Relaxed crystal structures

EuRh3C (Pm-3m), relaxed in r2SCAN:
{"group": "Pm-3m", "cell": {"a": 4.184}, "sites": [["Eu", "1a", 0, 0, 0], ["Rh", "3c", 0, 0.5, 0.5], ["C", "1b", 0.5, 0.5, 0.5]]}

Co3AlC (Pm-3m), no spin, relaxed in r2SCAN:
{"group": "Pm-3m", "cell": {"a": 3.686}, "sites": [["Al", "1a", 0, 0, 0], ["Co", "3c", 0, 0.5, 0.5], ["C", "1b", 0.5, 0.5, 0.5]]}

Cr3GeC (Pm-3m), relaxed in r2SCAN:
{"group": "Pm-3m", "cell": {"a": 3.973}, "sites": [["Ge", "1a", 0, 0, 0], ["Cr", "3c", 0, 0.5, 0.5], ["C", "1b", 0.5, 0.5, 0.5]]}

Rh3AlC (Pm-3m), relaxed in r2SCAN:
{"group": "Pm-3m", "cell": {"a": 4.004}, "sites": [["Al", "1a", 0, 0, 0], ["Rh", "3c", 0, 0.5, 0.5], ["C", "1b", 0.5, 0.5, 0.5]]}

Mo3GaC (Pm-3m), relaxed in r2SCAN:
{"group": "Pm-3m", "cell": {"a": 4.125}, "sites": [["Ga", "1a", 0, 0, 0], ["Mo", "3c", 0, 0.5, 0.5], ["C", "1b", 0.5, 0.5, 0.5]]}

CeRh3C (Pm-3m), relaxed in r2SCAN:
{"group": "Pm-3m", "cell": {"a": 4.202}, "sites": [["Ce", "1a", 0, 0, 0], ["Rh", "3c", 0, 0.5, 0.5], ["C", "1b", 0.5, 0.5, 0.5]]}

Ta3GaC (Pm-3m), no spin, relaxed in r2SCAN:
{"group": "Pm-3m", "cell": {"a": 4.26}, "sites": [["Ga", "1a", 0, 0, 0], ["Ta", "3c", 0, 0.5, 0.5], ["C", "1b", 0.5, 0.5, 0.5]]}
